Relaxed point defects in ScZr3N4 (Pm-3m)

Each is one defect in a periodic cell, named by the atoms that it adds and removes. Nearby atoms may have rearranged, and its site needn't be the most stable one. Unless it was free, the lattice is the bulk crystal's, which may come from another functional.

One interstitial O atom (N32OSc8Zr24), relaxed in PBEsol with the lattice free:
65
Lattice="9.1059 0.0039 0.0039 0.0039 9.1059 -0.0039 0.0039 -0.0039 9.1059" pbc="T T T"
O 3.445 1.099 1.096
Zr 4.565 2.289 2.286
N 6.797 2.276 2.273
Zr 9.077 2.285 2.282
N 4.553 4.529 2.289
Zr 2.263 4.573 2.278
Zr 6.827 4.553 2.272
N 9.096 4.557 2.287
Zr 4.561 6.818 2.278
N 6.832 6.822 2.278
Zr 9.101 6.826 2.272
N 2.272 6.853 2.269
N 0.019 9.097 2.285
Zr 2.259 9.085 2.282
Zr 6.836 9.093 2.278
N 2.119 2.425 2.422
N 4.716 8.938 2.474
N 4.553 2.292 4.526
N 6.83 4.547 4.545
Sc 4.547 4.551 4.548
Zr 2.273 6.823 4.546
N 9.106 6.824 4.545
N 2.256 9.097 4.522
Sc 9.103 9.107 4.548
Zr 2.263 2.281 4.57
Zr 6.827 2.275 4.55
N 9.096 2.29 4.554
N 2.258 4.554 4.551
Sc 9.1 4.554 4.551
N 4.563 6.808 4.556
Zr 6.839 6.815 4.553
Sc 4.563 9.091 4.563
N 6.846 9.091 4.556
Zr 4.561 2.281 6.815
N 6.832 2.281 6.819
Zr 9.101 2.275 6.824
Zr 2.273 4.549 6.82
N 9.106 4.547 6.821
N 4.563 4.559 6.805
Zr 6.839 4.556 6.812
N 2.267 6.818 6.815
Zr 4.553 6.82 6.817
N 6.83 6.824 6.821
Zr 9.098 6.815 6.812
Zr 2.267 9.089 6.811
N 4.561 9.093 6.83
Zr 6.834 9.101 6.817
N 9.095 9.091 6.805
N 2.272 2.272 6.85
N 4.716 2.477 8.935
N 2.071 8.934 8.931
N 0.019 2.288 9.094
Zr 2.259 2.285 9.082
Zr 6.836 2.281 9.09
N 2.256 4.525 9.094
Sc 4.563 4.566 9.088
N 6.846 4.559 9.088
Sc 9.103 4.551 9.104
Zr 2.267 6.814 9.087
N 4.561 6.833 9.09
Zr 6.834 6.82 9.098
N 9.095 6.808 9.088
Sc 4.586 9.068 9.065
N 6.821 9.093 9.09
Sc 9.088 9.091 9.088
